Relaxed structures: Fd-3m HfMo2(100) on Pnma PtSi(100)

3 cells of HfMo2(100) on 4 of PtSi(100), with [001] along [010]; the film is strained by +5.0% and −4.3% in the plane and −0.1% along its normal. The learned potential PET-MAD placed the film on the substrate, for up to three pairs of terminations. DFT then relaxed up to 6 Å on each side of the interface, with the rest of the substrate held and the rest of the film rigid, and the same atoms of each slab alone.

The interface (21 Hf, 42 Mo, 40 Pt and 40 Si atoms), relaxed in r2SCAN+rVV10:
143
Lattice="-7.2123 0 0 -3.6061 -11.8633 0 0 0 40.32" pbc="T T F"
Si -9.926 -11.353 6.965
Si -6.319 -11.353 6.965
Si -6.319 -5.421 6.965
Si -2.713 -5.421 6.965
Pt -8.123 -10.053 7.781
Pt -4.517 -10.053 7.781
Pt -8.123 -4.121 7.781
Pt -4.517 -4.121 7.781
Pt -6.318 -7.65 7.888
Pt -2.712 -7.65 7.888
Pt -6.318 -1.719 7.888
Pt -2.712 -1.719 7.888
Si -8.119 -6.392 8.73
Si -4.513 -6.392 8.73
Si -4.513 -0.46 8.73
Si -0.907 -0.46 8.73
Si -9.921 -9.396 9.562
Si -6.315 -9.396 9.562
Si -6.315 -3.464 9.562
Si -2.709 -3.464 9.562
Pt -8.12 -10.754 10.618
Pt -4.513 -10.754 10.618
Pt -8.12 -4.822 10.618
Pt -4.513 -4.822 10.618
Pt -6.318 -7.108 10.707
Pt -2.712 -7.108 10.707
Pt -6.318 -1.177 10.707
Pt -2.712 -1.177 10.707
Si -8.119 -8.455 11.582
Si -4.513 -8.455 11.582
Si -4.513 -2.524 11.582
Si -0.907 -2.524 11.582
Si -9.917 -11.373 12.448
Si -6.311 -11.373 12.448
Si -6.311 -5.441 12.448
Si -2.705 -5.441 12.448
Pt -8.114 -10.044 13.414
Pt -4.508 -10.044 13.414
Pt -8.114 -4.113 13.414
Pt -4.508 -4.113 13.414
Pt -6.311 -7.751 13.471
Pt -2.705 -7.751 13.471
Pt -6.311 -1.819 13.471
Pt -2.705 -1.819 13.471
Si -8.114 -6.422 14.438
Si -4.508 -6.422 14.438
Si -4.508 -0.491 14.438
Si -0.901 -0.491 14.438
Si -6.34 -9.355 15.273
Si -9.889 -9.334 15.293
Si -6.173 -3.48 15.278
Si -2.623 -3.437 15.263
Pt -4.491 -10.656 16.14
Pt -8.104 -10.659 16.198
Pt -6.416 -7.107 16.216
Pt -2.629 -7.03 16.206
Pt -7.985 -4.711 16.221
Pt -6.224 -1.133 16.181
Pt -2.743 -1.101 16.173
Pt -4.317 -4.737 16.276
Si -4.581 -8.309 17.11
Si -0.828 -2.475 17.091
Si -8.141 -8.354 17.377
Si -4.452 -2.633 17.526
Si -10.193 -11.524 18.081
Si -6.477 -11.531 18.194
Si -2.981 -5.508 18.25
Si -7.062 -4.565 18.521
Pt -5.319 -6.228 18.558
Pt -4.857 -9.974 18.812
Pt -2.461 -1.987 18.753
Pt -2.936 -7.882 18.879
Pt -6.418 -2.104 18.86
Pt -8.36 -10.224 18.956
Pt -1.745 -4.55 20.02
Si -5.446 -8.123 20.131
Mo -7.796 -7.297 20.342
Si -5.187 -0.571 20.298
Mo -4.162 -11.844 20.459
Mo -4.21 -3.302 20.481
Pt -6.103 -5.075 20.836
Si -9.507 -9.107 20.876
Si -2.419 -1.397 21.017
Hf -3.492 -6.416 21.389
Hf -6.968 -10.376 21.463
Hf -7.092 -2.529 21.566
Mo -4.356 -9.384 22.336
Mo -9.802 -11.311 22.398
Mo -6.195 -7.374 22.415
Mo -8.052 -5.481 22.494
Mo -2.602 -3.473 22.485
Mo -4.373 -1.463 22.517
Hf -8.853 -8.375 23.38
Hf -5.278 -4.419 23.413
Hf -1.64 -0.469 23.433
Mo -7.984 -11.355 24.332
Mo -6.165 -9.405 24.288
Mo -4.389 -7.427 24.278
Mo -2.615 -5.463 24.346
Mo -7.997 -3.461 24.343
Mo -6.192 -1.473 24.349
Hf -3.483 -10.362 25.249
Hf -7.086 -6.432 25.257
Hf -3.488 -2.46 25.286
Mo -6.185 -11.368 26.19
Mo -7.987 -9.383 26.191
Mo -2.591 -7.432 26.187
Mo -4.383 -5.445 26.215
Mo -6.195 -3.471 26.209
Mo -0.78 -1.475 26.217
Hf -5.292 -8.405 27.154
Hf -1.686 -4.45 27.154
Hf -5.292 -0.496 27.154
Mo -4.392 -11.369 28.094
Mo -9.8 -9.393 28.093
Mo -7.998 -7.415 28.094
Mo -6.194 -5.438 28.093
Mo -4.392 -3.46 28.094
Mo -2.587 -1.484 28.093
Hf -7.097 -10.374 29.018
Hf -3.491 -6.419 29.018
Hf -7.097 -2.465 29.018
Mo -4.402 -9.397 29.931
Mo -8.008 -5.443 29.931
Mo -4.402 -1.488 29.931
Mo -9.794 -11.372 29.992
Mo -6.188 -7.418 29.992
Mo -2.582 -3.463 29.992
Hf -8.898 -8.394 30.891
Hf -5.292 -4.44 30.891
Hf -1.686 -0.485 30.891
Mo -7.969 -11.372 31.825
Mo -4.363 -7.418 31.825
Mo -7.969 -3.463 31.825
Mo -6.188 -9.406 31.892
Mo -2.582 -5.451 31.892
Mo -6.188 -1.497 31.892
Hf -3.508 -10.313 32.594
Hf -7.114 -6.359 32.594
Hf -3.508 -2.404 32.594
Mo -6.186 -11.341 33.37
Mo -2.58 -7.387 33.37
Mo -6.186 -3.432 33.37

The strained slab of Fd-3m HfMo2(100) alone (21 Hf and 42 Mo atoms), relaxed in r2SCAN+rVV10:
63
Lattice="-7.2123 0 0 -3.6061 -11.8633 0 0 0 25.6" pbc="T T F"
Mo -4.481 -11.228 6.526
Mo -8.096 -7.288 6.526
Mo -4.495 -3.346 6.528
Hf -7.166 -10.211 7.326
Hf -3.56 -6.26 7.327
Hf -7.166 -2.303 7.325
Mo -4.488 -9.372 8.038
Mo -8.092 -5.409 8.037
Mo -4.482 -1.464 8.036
Mo -9.896 -11.318 8.117
Mo -6.3 -7.356 8.11
Mo -2.691 -3.405 8.111
Hf -8.978 -8.304 9.05
Hf -1.766 -0.396 9.05
Hf -5.373 -4.348 9.052
Mo -8.071 -11.276 9.919
Mo -4.466 -7.321 9.918
Mo -8.073 -3.365 9.918
Mo -6.257 -9.292 10.015
Mo -2.651 -5.338 10.016
Mo -6.257 -1.385 10.016
Hf -3.562 -10.289 10.908
Hf -7.169 -6.334 10.906
Hf -3.562 -2.38 10.907
Mo -6.277 -11.276 11.833
Mo -2.671 -7.322 11.832
Mo -6.277 -3.366 11.833
Mo -8.073 -9.296 11.865
Mo -4.468 -5.343 11.866
Mo -0.862 -1.388 11.866
Hf -5.37 -8.31 12.797
Hf -1.764 -4.356 12.797
Hf -5.371 -0.401 12.797
Mo -4.471 -11.275 13.737
Mo -9.878 -9.298 13.736
Mo -8.077 -7.321 13.737
Mo -6.272 -5.344 13.736
Mo -4.471 -3.366 13.737
Mo -2.666 -1.389 13.736
Hf -7.176 -10.279 14.661
Hf -3.569 -6.325 14.661
Hf -7.175 -2.37 14.661
Mo -9.873 -11.278 15.635
Mo -4.48 -9.303 15.574
Mo -6.267 -7.323 15.635
Mo -8.087 -5.349 15.574
Mo -2.661 -3.369 15.635
Mo -4.48 -1.394 15.574
Hf -8.977 -8.3 16.535
Hf -5.371 -4.346 16.535
Hf -1.764 -0.391 16.535
Mo -8.048 -11.278 17.468
Mo -6.267 -9.312 17.535
Mo -4.442 -7.324 17.468
Mo -2.661 -5.357 17.535
Mo -8.048 -3.369 17.468
Mo -6.267 -1.403 17.535
Hf -3.587 -10.219 18.238
Hf -7.193 -6.264 18.238
Hf -3.587 -2.31 18.238
Mo -6.265 -11.247 19.014
Mo -2.659 -7.292 19.014
Mo -6.265 -3.338 19.014

The interface (21 Hf, 42 Mo, 40 Pt and 40 Si atoms), relaxed in r2SCAN+rVV10:
143
Lattice="-7.2123 0 0 -3.6061 -11.8633 0 0 0 40.32" pbc="T T F"
Si -9.926 -11.353 7.093
Si -6.319 -11.353 7.093
Si -6.319 -5.421 7.093
Si -2.713 -5.421 7.093
Pt -8.123 -10.053 7.909
Pt -4.517 -10.053 7.909
Pt -8.123 -4.121 7.909
Pt -4.517 -4.121 7.909
Pt -6.318 -7.65 8.016
Pt -2.712 -7.65 8.016
Pt -6.318 -1.719 8.016
Pt -2.712 -1.719 8.016
Si -8.119 -6.392 8.857
Si -4.513 -6.392 8.857
Si -4.513 -0.46 8.857
Si -0.907 -0.46 8.857
Si -9.921 -9.396 9.69
Si -6.315 -9.396 9.69
Si -6.315 -3.464 9.69
Si -2.709 -3.464 9.69
Pt -8.12 -10.754 10.746
Pt -4.513 -10.754 10.746
Pt -8.12 -4.822 10.746
Pt -4.513 -4.822 10.746
Pt -6.318 -7.108 10.835
Pt -2.712 -7.108 10.835
Pt -6.318 -1.177 10.835
Pt -2.712 -1.177 10.835
Si -8.119 -8.455 11.71
Si -4.513 -8.455 11.71
Si -4.513 -2.524 11.71
Si -0.907 -2.524 11.71
Si -9.917 -11.373 12.576
Si -6.311 -11.373 12.576
Si -6.311 -5.441 12.576
Si -2.705 -5.441 12.576
Pt -8.114 -10.044 13.542
Pt -4.508 -10.044 13.542
Pt -8.114 -4.113 13.542
Pt -4.508 -4.113 13.542
Pt -6.311 -7.751 13.599
Pt -2.705 -7.751 13.599
Pt -6.311 -1.819 13.599
Pt -2.705 -1.819 13.599
Si -8.114 -6.422 14.566
Si -4.508 -6.422 14.566
Si -4.508 -0.491 14.566
Si -0.901 -0.491 14.566
Si -9.953 -9.356 15.403
Si -6.311 -9.325 15.414
Si -6.338 -3.457 15.402
Si -2.708 -3.43 15.39
Pt -8.131 -10.655 16.217
Pt -2.701 -7.036 16.259
Pt -8.155 -4.74 16.315
Pt -4.502 -4.729 16.262
Pt -2.703 -1.112 16.342
Pt -4.531 -10.681 16.355
Pt -6.293 -7.01 16.447
Pt -6.34 -1.134 16.383
Si -4.522 -2.488 17.34
Si -4.496 -8.401 17.445
Si -8.077 -8.323 17.384
Si -0.916 -2.483 17.424
Si -10.035 -11.487 18.253
Si -6.213 -11.446 18.276
Si -2.674 -5.564 18.27
Si -6.361 -5.663 18.599
Pt -8.138 -10.158 18.876
Pt -2.697 -7.806 18.891
Pt -4.509 -4.261 18.966
Pt -8.143 -4.177 19.091
Pt -2.737 -1.897 19.058
Pt -6.221 -7.936 19.238
Pt -6.293 -1.968 19.178
Pt -4.495 -10.156 19.254
Si -4.603 -0.503 19.845
Si -3.492 -3.406 20.96
Si -7.372 -7.206 21.09
Mo -4.424 -6.3 21.124
Si -3.541 -11.093 21.179
Mo -6.278 -4.089 21.183
Mo -0.951 -2.394 21.239
Mo -2.588 -0.077 21.275
Mo -2.777 -8.051 21.375
Mo -7.993 -10.294 21.481
Hf -5.403 -9.121 22.163
Hf -1.771 -5.245 22.226
Hf -5.428 -1.32 22.282
Mo -6.276 -6.181 23.163
Mo -4.513 -4.263 23.161
Mo -2.687 -2.26 23.176
Mo -0.897 -0.3 23.236
Mo -9.887 -10.132 23.32
Mo -8.114 -8.208 23.286
Hf -7.182 -11.186 24.134
Hf -3.621 -7.174 24.103
Hf -7.214 -3.269 24.084
Mo -2.705 -4.258 25.046
Mo -4.507 -10.161 25.091
Mo -6.287 -8.18 25.076
Mo -8.104 -6.198 25.062
Mo -4.488 -2.269 25.058
Mo -6.295 -0.31 25.088
Hf -9 -9.175 26.035
Hf -5.399 -5.223 25.999
Hf -1.791 -1.296 26.01
Mo -6.297 -10.173 26.951
Mo -4.495 -8.196 26.952
Mo -2.691 -6.219 26.951
Mo -8.101 -4.241 26.952
Mo -6.297 -2.265 26.951
Mo -4.495 -0.287 26.952
Hf -3.591 -11.162 27.892
Hf -7.197 -7.208 27.892
Hf -3.591 -3.253 27.892
Mo -8.102 -10.18 28.825
Mo -2.686 -8.193 28.825
Mo -4.496 -6.226 28.825
Mo -6.292 -4.239 28.825
Mo -0.889 -2.271 28.825
Mo -2.686 -0.284 28.825
Hf -5.392 -9.182 29.77
Hf -1.786 -5.227 29.77
Hf -5.392 -1.273 29.77
Mo -9.914 -10.155 30.684
Mo -8.081 -8.21 30.676
Mo -6.308 -6.2 30.684
Mo -4.475 -4.256 30.676
Mo -2.701 -2.246 30.684
Mo -0.869 -0.301 30.676
Hf -7.187 -11.154 31.595
Hf -3.581 -7.2 31.595
Hf -7.187 -3.246 31.595
Mo -4.497 -10.104 32.527
Mo -6.273 -8.256 32.527
Mo -8.103 -6.149 32.527
Mo -2.667 -4.302 32.527
Mo -4.497 -2.195 32.527
Mo -6.273 -0.347 32.527
Hf -8.976 -9.166 33.264
Hf -5.37 -5.212 33.264
Hf -1.764 -1.258 33.264

The strained slab of Fd-3m HfMo2(100) alone (21 Hf and 42 Mo atoms), relaxed in r2SCAN+rVV10:
63
Lattice="-7.2123 0 0 -3.6061 -11.8633 0 0 0 25.6" pbc="T T F"
Mo -6.441 -11.788 6.847
Mo -8.017 -10.274 6.909
Mo -2.84 -7.792 6.909
Mo -4.475 -6.316 6.855
Mo -6.384 -3.823 6.87
Mo -0.879 -2.385 6.925
Hf -5.434 -9.043 7.714
Hf -1.83 -5.091 7.727
Hf -5.454 -1.125 7.722
Mo -9.974 -10.039 8.587
Mo -8.125 -8.044 8.585
Mo -6.371 -6.088 8.588
Mo -4.526 -4.086 8.585
Mo -2.758 -2.128 8.591
Mo -0.904 -0.126 8.592
Hf -7.239 -11.017 9.6
Hf -3.648 -7.061 9.6
Hf -7.241 -3.109 9.602
Mo -4.539 -10.019 10.503
Mo -6.347 -8.057 10.501
Mo -8.15 -6.068 10.501
Mo -2.736 -4.1 10.498
Mo -4.536 -2.112 10.499
Mo -6.34 -0.149 10.504
Hf -9.047 -9.04 11.457
Hf -5.442 -5.086 11.457
Hf -1.832 -1.13 11.46
Mo -6.342 -10.028 12.39
Mo -4.541 -8.05 12.391
Mo -2.736 -6.073 12.39
Mo -8.147 -4.096 12.391
Mo -6.342 -2.119 12.39
Mo -4.541 -0.141 12.391
Hf -3.637 -11.016 13.331
Hf -7.243 -7.062 13.331
Hf -3.637 -3.107 13.331
Mo -8.147 -10.034 14.264
Mo -2.731 -8.047 14.264
Mo -4.541 -6.08 14.264
Mo -6.337 -4.093 14.264
Mo -0.935 -2.126 14.264
Mo -2.731 -0.138 14.264
Hf -5.437 -9.036 15.209
Hf -1.831 -5.082 15.209
Hf -5.437 -1.127 15.209
Mo -9.959 -10.009 16.123
Mo -8.126 -8.065 16.115
Mo -6.353 -6.054 16.123
Mo -4.52 -4.11 16.115
Mo -2.747 -2.1 16.123
Mo -0.914 -0.156 16.115
Hf -7.232 -11.009 17.034
Hf -3.626 -7.054 17.034
Hf -7.232 -3.1 17.034
Mo -4.542 -9.958 17.966
Mo -6.318 -8.11 17.966
Mo -8.148 -6.004 17.966
Mo -2.712 -4.156 17.966
Mo -4.542 -2.049 17.966
Mo -6.318 -0.201 17.966
Hf -9.022 -9.021 18.703
Hf -5.416 -5.066 18.703
Hf -1.809 -1.112 18.703

The interface (21 Hf, 42 Mo, 40 Pt and 40 Si atoms), relaxed in r2SCAN+rVV10:
143
Lattice="-7.2123 0 0 -3.6061 -11.8633 0 0 0 40.32" pbc="T T F"
Si -9.926 -11.353 7.153
Si -6.319 -11.353 7.153
Si -6.319 -5.421 7.153
Si -2.713 -5.421 7.153
Pt -8.123 -10.053 7.968
Pt -4.517 -10.053 7.968
Pt -8.123 -4.121 7.968
Pt -4.517 -4.121 7.968
Pt -6.318 -7.65 8.075
Pt -2.712 -7.65 8.075
Pt -6.318 -1.719 8.075
Pt -2.712 -1.719 8.075
Si -8.119 -6.392 8.917
Si -4.513 -6.392 8.917
Si -4.513 -0.46 8.917
Si -0.907 -0.46 8.917
Si -9.921 -9.396 9.749
Si -6.315 -9.396 9.749
Si -6.315 -3.464 9.749
Si -2.709 -3.464 9.749
Pt -8.12 -10.754 10.805
Pt -4.513 -10.754 10.805
Pt -8.12 -4.822 10.805
Pt -4.513 -4.822 10.805
Pt -6.318 -7.108 10.894
Pt -2.712 -7.108 10.894
Pt -6.318 -1.177 10.894
Pt -2.712 -1.177 10.894
Si -8.119 -8.455 11.769
Si -4.513 -8.455 11.769
Si -4.513 -2.524 11.769
Si -0.907 -2.524 11.769
Si -9.917 -11.373 12.635
Si -6.311 -11.373 12.635
Si -6.311 -5.441 12.635
Si -2.705 -5.441 12.635
Pt -8.114 -10.044 13.601
Pt -4.508 -10.044 13.601
Pt -8.114 -4.113 13.601
Pt -4.508 -4.113 13.601
Pt -6.311 -7.751 13.659
Pt -2.705 -7.751 13.659
Pt -6.311 -1.819 13.659
Pt -2.705 -1.819 13.659
Si -8.114 -6.422 14.625
Si -4.508 -6.422 14.625
Si -4.508 -0.491 14.625
Si -0.901 -0.491 14.625
Si -9.958 -9.352 15.434
Si -6.346 -9.353 15.438
Si -6.379 -3.42 15.484
Si -2.734 -3.446 15.489
Pt -2.772 -1.123 16.233
Pt -4.557 -10.688 16.345
Pt -8.188 -10.666 16.361
Pt -6.335 -7.043 16.388
Pt -8.187 -4.762 16.443
Pt -4.59 -4.764 16.44
Pt -2.782 -7.073 16.488
Pt -6.353 -1.181 16.563
Si -4.495 -8.427 17.426
Si -8.099 -8.343 17.358
Si -4.512 -2.453 17.484
Si -7.876 -2.739 17.808
Si -6.277 -11.339 18.009
Si -2.638 -5.337 18.178
Si -9.712 -11.499 18.406
Si -6.144 -5.456 18.387
Pt -2.579 -1.709 18.853
Pt -4.438 -10.193 19.129
Pt -7.916 -9.984 19.108
Pt -6.165 -7.831 19.079
Pt -9.183 -7.418 19.332
Pt -4.293 -4.066 19.323
Pt -7.059 -3.829 20.046
Pt -5.369 -1.39 20.127
Si -0.708 -0.683 20.086
Si -7.176 -11.799 20.528
Si -4.06 -8.081 20.459
Si -8.816 -5.297 20.483
Hf -9.757 -10.479 21.236
Hf -6.208 -6.337 21.238
Hf -2.523 -2.59 21.32
Mo -6.987 -9.455 21.755
Mo -8.931 -7.44 22.008
Mo -3.539 -5.565 21.989
Mo -5.225 -3.524 22.029
Mo -5.293 -11.312 22.101
Mo -7.02 -1.677 22.208
Hf -4.346 -8.44 23.12
Hf -7.964 -4.523 23.063
Hf -4.363 -0.566 23.089
Mo -8.81 -9.431 23.884
Mo -7.086 -7.493 23.88
Mo -10.649 -11.397 23.95
Mo -5.266 -5.502 23.95
Mo -3.462 -3.54 23.957
Mo -1.638 -1.522 23.962
Hf -6.159 -10.413 24.858
Hf -2.544 -6.493 24.871
Hf -6.145 -2.544 24.901
Mo -8.854 -11.41 25.812
Mo -3.441 -9.435 25.821
Mo -5.263 -7.472 25.811
Mo -7.064 -5.498 25.825
Mo -1.656 -3.528 25.818
Mo -3.437 -1.53 25.829
Hf -7.957 -8.457 26.763
Hf -4.351 -4.503 26.763
Hf -0.745 -0.548 26.763
Mo -7.057 -11.422 27.704
Mo -5.253 -9.445 27.702
Mo -3.451 -7.467 27.704
Mo -8.859 -5.491 27.702
Mo -7.057 -3.513 27.704
Mo -5.253 -1.536 27.702
Hf -9.758 -10.432 28.635
Hf -6.152 -6.477 28.635
Hf -2.546 -2.523 28.635
Mo -5.244 -11.413 29.578
Mo -7.061 -9.452 29.58
Mo -8.85 -7.459 29.578
Mo -3.455 -5.498 29.58
Mo -5.244 -3.504 29.578
Mo -7.061 -1.544 29.58
Hf -4.35 -8.453 30.498
Hf -7.956 -4.498 30.498
Hf -4.35 -0.544 30.498
Mo -10.65 -11.434 31.466
Mo -8.872 -9.429 31.463
Mo -7.044 -7.479 31.466
Mo -5.266 -5.474 31.463
Mo -3.438 -3.525 31.466
Mo -1.66 -1.52 31.463
Hf -6.15 -10.423 32.329
Hf -2.544 -6.469 32.329
Hf -6.15 -2.514 32.329
Mo -8.812 -11.617 33.195
Mo -3.472 -9.249 33.194
Mo -5.206 -7.663 33.195
Mo -7.078 -5.294 33.194
Mo -1.6 -3.708 33.195
Mo -3.472 -1.34 33.194

The strained slab of Fd-3m HfMo2(100) alone (21 Hf and 42 Mo atoms), relaxed in r2SCAN+rVV10:
63
Lattice="-7.2123 0 0 -3.6061 -11.8633 0 0 0 25.6" pbc="T T F"
Hf -9.735 -10.455 6.886
Hf -6.09 -6.472 6.894
Hf -2.562 -2.577 6.894
Mo -5.229 -11.386 7.603
Mo -7.031 -9.53 7.605
Mo -8.798 -7.466 7.604
Mo -7.072 -1.585 7.605
Mo -3.37 -5.598 7.662
Mo -5.285 -3.455 7.66
Hf -4.322 -8.488 8.568
Hf -7.934 -4.527 8.561
Hf -4.334 -0.566 8.568
Mo -5.221 -5.51 9.44
Mo -3.437 -3.544 9.438
Mo -10.646 -11.442 9.453
Mo -8.829 -9.474 9.454
Mo -7.025 -7.494 9.451
Mo -1.633 -1.559 9.453
Hf -6.132 -10.459 10.372
Hf -2.517 -6.512 10.385
Hf -6.141 -2.542 10.385
Mo -8.844 -11.448 11.34
Mo -3.42 -9.47 11.34
Mo -5.238 -7.489 11.338
Mo -7.024 -5.518 11.338
Mo -1.634 -3.536 11.338
Mo -3.419 -1.566 11.337
Hf -7.935 -8.482 12.271
Hf -4.329 -4.528 12.271
Hf -0.723 -0.573 12.271
Mo -7.035 -11.447 13.212
Mo -5.231 -9.47 13.21
Mo -3.429 -7.493 13.212
Mo -8.837 -5.516 13.21
Mo -7.035 -3.538 13.212
Mo -5.231 -1.561 13.21
Hf -9.736 -10.457 14.143
Hf -6.13 -6.503 14.143
Hf -2.524 -2.548 14.143
Mo -5.222 -11.438 15.086
Mo -7.039 -9.478 15.088
Mo -8.828 -7.484 15.086
Mo -3.433 -5.523 15.088
Mo -5.222 -3.53 15.086
Mo -7.039 -1.569 15.088
Hf -4.328 -8.478 16.006
Hf -7.934 -4.524 16.006
Hf -4.328 -0.569 16.006
Mo -10.628 -11.459 16.974
Mo -8.85 -9.454 16.971
Mo -7.022 -7.505 16.974
Mo -5.244 -5.5 16.971
Mo -3.416 -3.55 16.974
Mo -1.637 -1.545 16.971
Hf -6.128 -10.449 17.837
Hf -2.521 -6.494 17.837
Hf -6.128 -2.54 17.837
Mo -8.79 -11.642 18.703
Mo -3.45 -9.274 18.702
Mo -5.184 -7.688 18.703
Mo -7.056 -5.32 18.702
Mo -1.577 -3.733 18.703
Mo -3.45 -1.365 18.702
